Relaxed surfaces of LaEu2 (R-3m)

Miller indices refer to the conventional cell with roughly a = 3.8 Å, c = 28.3 Å. A slab's termination, or an adsorbate's site, needn't be the most stable one. Unless it was free, the lattice is the bulk crystal's, which may come from another functional.

A (0001) slab (4 Eu and 2 La atoms, net moment 0.3 μB), relaxed in RPBE:
6
Lattice="3.935 0 0 -1.9675 3.4078 0 0 0 31.4949" pbc="T T F"
Eu 0 2.272 7.868
La 1.967 1.136 10.946
Eu 0 0 14.115
Eu 1.967 1.136 17.38
La 0 0 20.549
Eu 0 2.272 23.627

A (0001) slab with N added as an adsorbate (12 Eu, 6 La and 1 N atoms, net moment 1.4 μB), relaxed in RPBE with the first 12 atoms held:
19
Lattice="0 6.8156 0 -5.9025 3.4078 0 0 0 31.4949" pbc="T T F"
Eu -3.935 2.272 6.618
Eu 0 2.272 6.618
Eu -1.967 5.68 6.618
La -1.967 1.136 9.696
La -3.935 4.544 9.696
La 0 4.544 9.696
Eu 0 0 12.865
Eu -1.967 3.408 12.865
Eu -3.935 6.816 12.865
Eu -1.967 1.136 16.13
Eu -3.935 4.544 16.13
Eu 0 4.544 16.13
La -2.09 3.478 19.287
La 0 6.675 19.287
La -3.813 6.886 19.287
Eu 0 2.272 21.934
Eu -3.935 2.272 22.724
Eu -1.967 5.68 22.724
N 0 2.272 23.879

A (0001) slab with N added as an adsorbate (12 Eu, 6 La and 1 N atoms, net moment 0.1 μB), relaxed in RPBE with the first 12 atoms held:
19
Lattice="0 6.8156 0 -5.9025 3.4078 0 0 0 31.4949" pbc="T T F"
Eu -3.935 2.272 6.618
Eu 0 2.272 6.618
Eu -1.967 5.68 6.618
La -1.967 1.136 9.696
La -3.935 4.544 9.696
La 0 4.544 9.696
Eu 0 0 12.865
Eu -1.967 3.408 12.865
Eu -3.935 6.816 12.865
Eu -1.967 1.136 16.13
Eu -3.935 4.544 16.13
Eu 0 4.544 16.13
La -1.967 3.202 19.397
La -3.76 6.913 19.398
La -0.175 6.913 19.398
N -1.967 7.947 20.867
Eu -0.153 2.178 22.346
Eu -1.967 5.849 22.347
Eu -3.782 8.994 22.346

A (0001) slab (12 Eu and 6 La atoms, net moment 0.6 μB), relaxed in RPBE with the first 12 atoms held:
18
Lattice="0 6.8156 0 -5.9025 3.4078 0 0 0 31.4949" pbc="T T F"
Eu -3.935 2.272 6.618
Eu 0 2.272 6.618
Eu -1.967 5.68 6.618
La -1.967 1.136 9.696
La -3.935 4.544 9.696
La 0 4.544 9.696
Eu 0 0 12.865
Eu -1.967 3.408 12.865
Eu -3.935 6.816 12.865
Eu -1.967 1.136 16.13
Eu -3.935 4.544 16.13
Eu 0 4.544 16.13
La 0 0.004 19.298
La -1.964 3.406 19.298
La -3.938 6.814 19.298
Eu -3.935 2.272 22.366
Eu 0 2.272 22.366
Eu -1.967 5.68 22.366

A (10-14) slab (16 Eu and 8 La atoms), relaxed in r2SCAN+rVV10:
24
Lattice="3.8379 0 0 0 20.5955 0 0 0 25.2913" pbc="T T F"
Eu 0 4.626 7.801
Eu 0 14.924 7.801
La 1.919 1.521 8.318
La 1.919 11.819 8.318
Eu 0 8.504 8.443
Eu 0 18.802 8.443
Eu 1.919 6.087 10.74
Eu 1.919 16.384 10.74
La 0 2.846 11.16
La 0 13.144 11.16
Eu 1.919 9.892 11.453
Eu 1.919 20.19 11.453
Eu 0 7.557 13.838
Eu 0 17.855 13.838
La 1.919 4.306 14.131
La 1.919 14.603 14.131
Eu 0 1.065 14.552
Eu 0 11.363 14.552
Eu 1.919 8.945 16.848
Eu 1.919 19.243 16.848
La 0 5.63 16.973
La 0 15.928 16.973
Eu 1.919 2.525 17.491
Eu 1.919 12.823 17.491

A (0001) slab (4 Eu and 2 La atoms, net moment 0.5 μB), relaxed in r2SCAN+rVV10:
6
Lattice="3.8379 0 0 -1.9189 3.3237 0 0 0 31.0955" pbc="T T F"
Eu 0 0 7.85
La 0 2.216 10.879
Eu 1.919 1.108 13.973
Eu 0 2.216 17.123
La 1.919 1.108 20.216
Eu 0 0 23.246

A (01-15) slab (16 Eu and 8 La atoms), relaxed in r2SCAN+rVV10:
24
Lattice="3.8379 0 0 0 21.6417 0 0 0 24.8588" pbc="T T F"
Eu 1.919 5.432 7.809
Eu 0 16.253 7.809
Eu 0 8.712 8.385
Eu 1.919 19.533 8.385
La 1.919 1.692 8.475
La 0 12.513 8.475
Eu 0 3.831 10.74
Eu 1.919 14.652 10.74
La 0 0.031 10.973
La 1.919 10.851 10.973
Eu 1.919 7.091 11.302
Eu 0 17.912 11.302
Eu 1.919 2.029 13.556
Eu 0 12.849 13.556
La 0 9.089 13.886
La 1.919 19.91 13.886
Eu 0 5.288 14.119
Eu 1.919 16.109 14.119
La 1.919 7.427 16.384
La 0 18.248 16.384
Eu 0 0.407 16.474
Eu 1.919 11.228 16.474
Eu 1.919 3.687 17.05
Eu 0 14.508 17.05

A (10-11) slab (16 Eu and 8 La atoms), relaxed in r2SCAN+rVV10:
24
Lattice="3.8379 0 0 0 18.7224 0 0 0 27.0121" pbc="T T F"
Eu 1.919 6.581 7.765
Eu 0 15.942 7.765
La 1.919 0.405 8.649
La 0 9.766 8.649
Eu 0 3.614 9.349
Eu 1.919 12.976 9.349
Eu 0 6.958 11.023
Eu 1.919 16.319 11.023
La 0 0.788 11.828
La 1.919 10.15 11.828
Eu 1.919 3.965 12.6
Eu 0 13.326 12.6
Eu 1.919 7.363 14.412
Eu 0 16.725 14.412
La 1.919 1.178 15.184
La 0 10.54 15.184
Eu 0 4.37 15.989
Eu 1.919 13.732 15.989
Eu 0 7.714 17.663
Eu 1.919 17.075 17.663
La 0 1.562 18.364
La 1.919 10.923 18.364
Eu 1.919 4.747 19.247
Eu 0 14.108 19.247

A (0 1 -1 20) slab (32 Eu and 16 La atoms, net moment 0.7 μB), relaxed in r2SCAN+rVV10:
48
Lattice="3.8379 0 0 0 48.0573 0 0 0 29.8922" pbc="T T F"
Eu 1.919 42.603 7.842
Eu 0 39.51 8.861
Eu 0 15.181 9.346
La 1.919 45.477 10.026
Eu 1.919 36.184 10.259
Eu 1.919 12.211 10.616
La 0 42.552 11.057
La 0 18.2 11.191
Eu 0 33.138 11.555
Eu 0 9.139 11.887
Eu 1.919 0.94 11.962
La 1.919 39.408 12.062
La 1.919 15.397 12.591
Eu 1.919 29.992 12.821
Eu 0 21.808 13.071
Eu 0 45.793 13.099
Eu 1.919 5.777 13.177
La 0 36.323 13.485
La 0 12.338 13.916
Eu 0 26.568 14.145
Eu 1.919 18.717 14.195
Eu 1.919 42.634 14.239
Eu 0 2.859 14.613
La 1.919 33.218 14.81
La 1.919 9.201 15.082
Eu 0 39.559 15.279
Eu 0 15.85 15.748
Eu 1.919 23.701 15.697
Eu 1.919 47.841 15.653
La 0 30.08 15.976
La 0 6.095 16.407
Eu 1.919 36.642 16.715
Eu 0 20.61 16.821
Eu 0 44.683 16.793
Eu 1.919 12.427 17.071
La 1.919 27.021 17.301
La 1.919 3.01 17.83
Eu 1.919 41.478 17.93
Eu 0 33.279 18.005
Eu 0 9.28 18.337
La 0 24.218 18.701
La 0 47.924 18.835
Eu 1.919 30.207 19.276
Eu 1.919 6.234 19.633
La 1.919 44.998 19.866
Eu 0 27.238 20.546
Eu 0 2.909 21.031
Eu 1.919 47.872 22.05

A (0 2 -2 13) slab (16 Eu and 8 La atoms, net moment 0.5 μB), relaxed in r2SCAN+rVV10:
24
Lattice="3.8379 0 0 1.9189 23.5171 0 0 0 25.1054" pbc="T T F"
Eu 3.838 20.345 8.013
Eu 3.838 12.551 8.356
La 3.838 16.413 8.421
Eu 3.838 0.183 8.707
La 3.838 4.089 9.288
Eu 3.838 8.252 9.318
Eu 1.919 18.489 10.811
La 1.919 14.675 10.889
Eu 1.919 10.98 11.037
La 1.919 2.058 11.457
Eu 3.838 21.781 11.529
Eu 1.919 5.975 11.783
Eu 3.838 8.837 13.322
La 3.838 12.754 13.649
Eu 3.838 16.548 13.576
Eu 3.838 3.832 14.069
La 3.838 0.137 14.216
Eu 1.919 19.84 14.295
Eu 1.919 6.559 15.788
La 1.919 10.723 15.818
Eu 1.919 14.629 16.398
Eu 1.919 2.261 16.75
La 3.838 21.916 16.685
Eu 3.838 17.983 17.093

A (0 2 -2 13) slab (24 Eu and 12 La atoms, net moment 0.3 μB), relaxed in r2SCAN+rVV10:
36
Lattice="3.8379 0 0 1.9189 23.5171 0 0 0 30.3603" pbc="T T F"
Eu 3.838 20.49 8.027
Eu 3.838 12.603 8.122
La 3.838 16.47 8.262
Eu 3.838 0.283 8.916
Eu 3.838 8.103 9.349
La 3.838 4.098 9.48
La 1.919 14.657 10.7
Eu 1.919 18.502 10.684
Eu 1.919 10.968 10.806
Eu 3.838 21.78 11.601
La 1.919 2.092 11.771
Eu 1.919 5.944 11.995
Eu 3.838 8.958 13.246
La 3.838 12.762 13.449
Eu 3.838 16.526 13.353
Eu 1.919 19.702 14.254
La 1.919 23.513 14.399
Eu 3.838 3.85 14.52
Eu 1.919 6.891 15.841
La 1.919 10.745 15.961
Eu 1.919 14.556 16.107
La 3.838 21.496 16.911
Eu 3.838 17.732 17.008
Eu 1.919 1.783 17.114
Eu 3.838 4.797 18.366
La 3.838 8.649 18.589
Eu 3.838 12.478 18.76
Eu 1.919 23.29 19.554
Eu 1.919 15.756 19.676
La 1.919 19.601 19.66
La 1.919 6.643 20.88
Eu 1.919 2.638 21.012
Eu 1.919 10.457 21.444
La 3.838 17.788 22.098
Eu 3.838 21.655 22.239
Eu 3.838 13.768 22.333

A (21-31) slab (36 Eu and 18 La atoms), relaxed in r2SCAN+rVV10:
54
Lattice="10.154 0 0 4.3517 18.6097 0 0 0 26.2391" pbc="T T F"
Eu 6.677 6.361 7.752
Eu 8.853 15.666 7.752
Eu 9.304 3.095 8.331
Eu 11.479 12.4 8.331
La 6.707 0.007 8.429
La 8.883 9.312 8.429
Eu 2.484 6.384 8.806
Eu 4.66 15.689 8.806
La 2.922 0.172 9.334
La 5.097 9.477 9.334
Eu 5.224 3.216 9.579
Eu 7.399 12.521 9.579
Eu 9.358 6.386 10.479
Eu 11.534 15.691 10.479
La 9.413 0.178 10.705
La 11.589 9.483 10.705
Eu 1.522 3.272 11.051
Eu 3.698 12.577 11.051
Eu 5.694 6.455 11.432
Eu 7.87 15.76 11.432
La 5.715 0.259 11.88
La 7.891 9.564 11.88
Eu 8.026 3.289 12.064
Eu 10.202 12.593 12.064
Eu 2.152 6.487 12.78
Eu 4.327 15.791 12.78
La 2.176 0.283 13.12
La 4.352 9.588 13.12
Eu 4.376 3.384 13.459
Eu 6.552 12.688 13.459
Eu 8.656 6.582 14.175
Eu 10.832 15.886 14.175
La 8.791 0.307 14.359
La 10.967 9.611 14.359
Eu 0.833 3.415 14.808
Eu 3.009 12.72 14.808
Eu 5.005 6.598 15.188
Eu 7.181 15.903 15.188
La 5.093 0.387 15.534
La 7.269 9.692 15.534
Eu 7.324 3.484 15.76
Eu 9.5 12.789 15.76
Eu 11.458 6.654 16.66
Eu 13.634 15.959 16.66
La 1.43 0.393 16.905
La 3.606 9.698 16.905
Eu 4.044 3.486 17.433
Eu 6.219 12.791 17.433
La 7.799 0.558 17.81
La 9.975 9.863 17.81
Eu 7.378 6.775 17.909
Eu 9.554 16.08 17.909
Eu 10.005 3.509 18.487
Eu 12.18 12.814 18.487

A (10-13) slab (44 Eu and 22 La atoms, net moment 0.6 μB), relaxed in r2SCAN+rVV10:
66
Lattice="3.8379 0 0 0 59.2306 0 0 0 27.1278" pbc="T T F"
Eu 0 38.764 7.792
Eu 0 45.242 7.77
La 1.919 42.067 7.944
Eu 0 49.051 8.797
Eu 0 55.507 8.754
Eu 1.919 25.871 8.916
Eu 1.919 19.425 9.007
La 1.919 52.369 8.989
La 0 22.707 9.141
Eu 0 0.111 9.697
Eu 0 6.622 9.828
La 1.919 3.47 9.922
Eu 1.919 29.702 9.896
Eu 1.919 36.265 10.018
La 0 33.028 10.072
Eu 1.919 39.885 10.874
La 0 43.175 10.919
Eu 1.919 46.444 10.858
Eu 0 10.417 10.97
La 1.919 13.686 11.17
Eu 0 16.925 11.183
Eu 1.919 56.705 11.795
Eu 1.919 50.157 11.927
La 0 53.428 11.936
Eu 0 27.09 11.972
Eu 0 20.55 12.098
La 1.919 23.815 12.103
Eu 1.919 1.214 12.831
La 0 4.475 12.947
Eu 1.919 7.727 12.955
Eu 0 30.818 13.025
La 1.919 34.081 13.066
Eu 0 37.344 13.072
Eu 0 41.084 14.056
La 1.919 44.347 14.062
Eu 0 47.61 14.102
Eu 1.919 11.471 14.172
La 0 14.722 14.181
Eu 1.919 17.983 14.297
La 1.919 54.613 15.025
Eu 0 57.878 15.029
La 0 24.999 15.191
Eu 1.919 28.27 15.2
Eu 0 51.338 15.156
Eu 1.919 21.722 15.332
Eu 0 2.272 15.945
La 1.919 5.511 15.957
Eu 0 8.78 16.158
La 0 35.253 16.209
Eu 1.919 31.983 16.27
Eu 1.919 38.542 16.254
Eu 1.919 42.163 17.11
La 0 45.399 17.056
La 1.919 15.727 17.206
Eu 1.919 48.725 17.232
Eu 0 12.575 17.3
Eu 0 19.086 17.431
La 0 55.721 17.987
La 1.919 26.059 18.139
Eu 1.919 59.003 18.121
Eu 1.919 52.557 18.212
Eu 0 29.377 18.331
Eu 0 22.921 18.374
La 1.919 36.36 19.184
Eu 0 39.664 19.336
Eu 0 33.186 19.358

A (1 0 -1 19) slab (32 Eu and 16 La atoms, net moment 0.2 μB), relaxed in r2SCAN+rVV10:
48
Lattice="3.8379 0 0 0 46.022 0 0 0 31.1209" pbc="T T F"
Eu 0 43.23 7.945
Eu 1.919 0.349 9.163
Eu 0 23.445 9.334
La 1.919 41.205 10.3
Eu 0 3.408 10.445
Eu 1.919 26.531 10.695
La 0 44.209 11.535
La 1.919 21.324 11.583
Eu 1.919 6.64 11.801
Eu 0 29.448 12.086
Eu 0 38.725 12.526
La 1.919 1.268 12.775
La 0 24.298 12.98
Eu 0 9.581 13.163
Eu 1.919 32.768 13.318
Eu 0 18.866 13.843
Eu 1.919 41.892 13.872
La 0 4.38 14.071
Eu 1.919 12.936 14.422
La 1.919 27.222 14.42
Eu 0 35.67 14.757
Eu 1.919 21.955 15.135
Eu 0 45.069 15.203
La 1.919 7.335 15.49
La 0 30.463 15.631
Eu 1.919 38.75 15.918
Eu 0 15.842 15.986
Eu 1.919 2.127 16.364
La 0 10.576 16.701
Eu 0 24.862 16.699
La 1.919 33.417 17.05
Eu 0 41.928 17.249
Eu 1.919 18.931 17.278
Eu 0 5.03 17.803
Eu 1.919 28.217 17.958
La 1.919 13.5 18.141
La 0 36.53 18.346
Eu 1.919 45.095 18.595
Eu 1.919 8.35 19.035
Eu 0 31.158 19.32
La 0 16.474 19.538
La 1.919 39.61 19.586
Eu 0 11.267 20.426
Eu 1.919 34.39 20.676
La 0 42.614 20.821
Eu 1.919 14.352 21.787
Eu 0 37.448 21.958
Eu 1.919 40.59 23.176

A (10-13) slab (44 Eu and 22 La atoms), relaxed in r2SCAN+rVV10:
66
Lattice="3.8379 0 0 0 59.2306 0 0 0 26.0845" pbc="T T F"
Eu 0 18.29 7.929
Eu 0 24.736 7.855
Eu 1.919 47.905 7.929
Eu 1.919 54.352 7.855
La 1.919 21.581 8.075
La 0 51.196 8.075
Eu 1.919 5.416 8.768
Eu 0 28.556 8.841
Eu 0 35.031 8.768
Eu 1.919 58.172 8.841
La 0 2.264 9.01
La 1.919 31.88 9.01
Eu 1.919 9.272 9.692
Eu 0 38.888 9.692
La 0 12.629 9.954
La 1.919 42.244 9.954
Eu 1.919 15.848 10.122
Eu 0 45.463 10.122
Eu 1.919 25.946 10.912
Eu 0 55.561 10.912
Eu 1.919 19.426 11.035
La 0 22.678 11.04
Eu 0 49.042 11.035
La 1.919 52.293 11.04
Eu 0 6.624 11.807
Eu 1.919 36.24 11.807
Eu 0 0.073 11.963
La 1.919 3.351 11.956
Eu 1.919 29.689 11.963
La 0 32.966 11.956
Eu 0 10.355 12.844
Eu 1.919 39.971 12.844
La 1.919 13.602 13.042
La 0 43.217 13.042
Eu 0 16.848 13.241
Eu 1.919 46.464 13.241
La 1.919 23.853 14.129
Eu 0 27.13 14.122
La 0 53.468 14.129
Eu 1.919 56.746 14.122
Eu 0 20.579 14.278
Eu 1.919 50.195 14.278
La 0 4.526 15.044
Eu 1.919 7.777 15.05
La 1.919 34.141 15.044
Eu 0 37.393 15.05
Eu 1.919 1.258 15.172
Eu 0 30.873 15.172
Eu 1.919 11.356 15.962
Eu 0 40.971 15.962
La 0 14.575 16.13
La 1.919 44.19 16.13
Eu 1.919 17.932 16.393
Eu 0 47.547 16.393
La 0 24.94 17.074
La 1.919 54.555 17.074
Eu 1.919 28.263 17.243
Eu 0 57.878 17.243
Eu 1.919 21.788 17.316
Eu 0 51.403 17.316
La 1.919 5.623 18.01
La 0 35.238 18.01
Eu 0 2.467 18.229
Eu 0 8.914 18.155
Eu 1.919 32.083 18.229
Eu 1.919 38.529 18.155

A (0 2 -2 25) slab (24 Eu and 12 La atoms, net moment 0.8 μB), relaxed in r2SCAN+rVV10 with the first 20 atoms held:
36
Lattice="3.8379 0 0 1.9189 33.3581 0 0 0 30.3251" pbc="T T F"
Eu 1.919 29.894 12.317
Eu 3.838 1.963 12.451
La 3.838 23.578 12.847
Eu 1.919 11.835 13.243
Eu 1.919 17.262 13.377
La 3.838 5.519 13.773
Eu 3.838 27.135 14.17
Eu 3.838 32.561 14.303
La 1.919 20.819 14.699
Eu 3.838 9.076 15.096
Eu 3.838 14.503 15.229
La 1.919 2.76 15.626
Eu 1.919 24.375 16.022
Eu 1.919 29.802 16.155
La 3.838 18.059 16.552
Eu 1.919 6.316 16.948
Eu 1.919 11.743 17.082
La 0 0 17.478
Eu 3.838 21.615 17.874
Eu 3.838 27.042 18.008
Eu 3.838 25.651 7.917
La 3.838 28.94 9.372
Eu 1.919 22.902 9.652
Eu 3.838 32.767 10.415
Eu 1.919 4.574 10.611
La 1.919 26.37 11.056
Eu 3.838 20.127 11.545
La 1.919 8.062 12.113
La 1.919 15.516 18.212
Eu 3.838 3.451 18.78
La 3.838 30.566 19.269
Eu 1.919 19.004 19.714
Eu 1.919 24.169 19.91
Eu 1.919 0.676 20.673
La 1.919 27.997 20.953
Eu 1.919 31.286 22.408
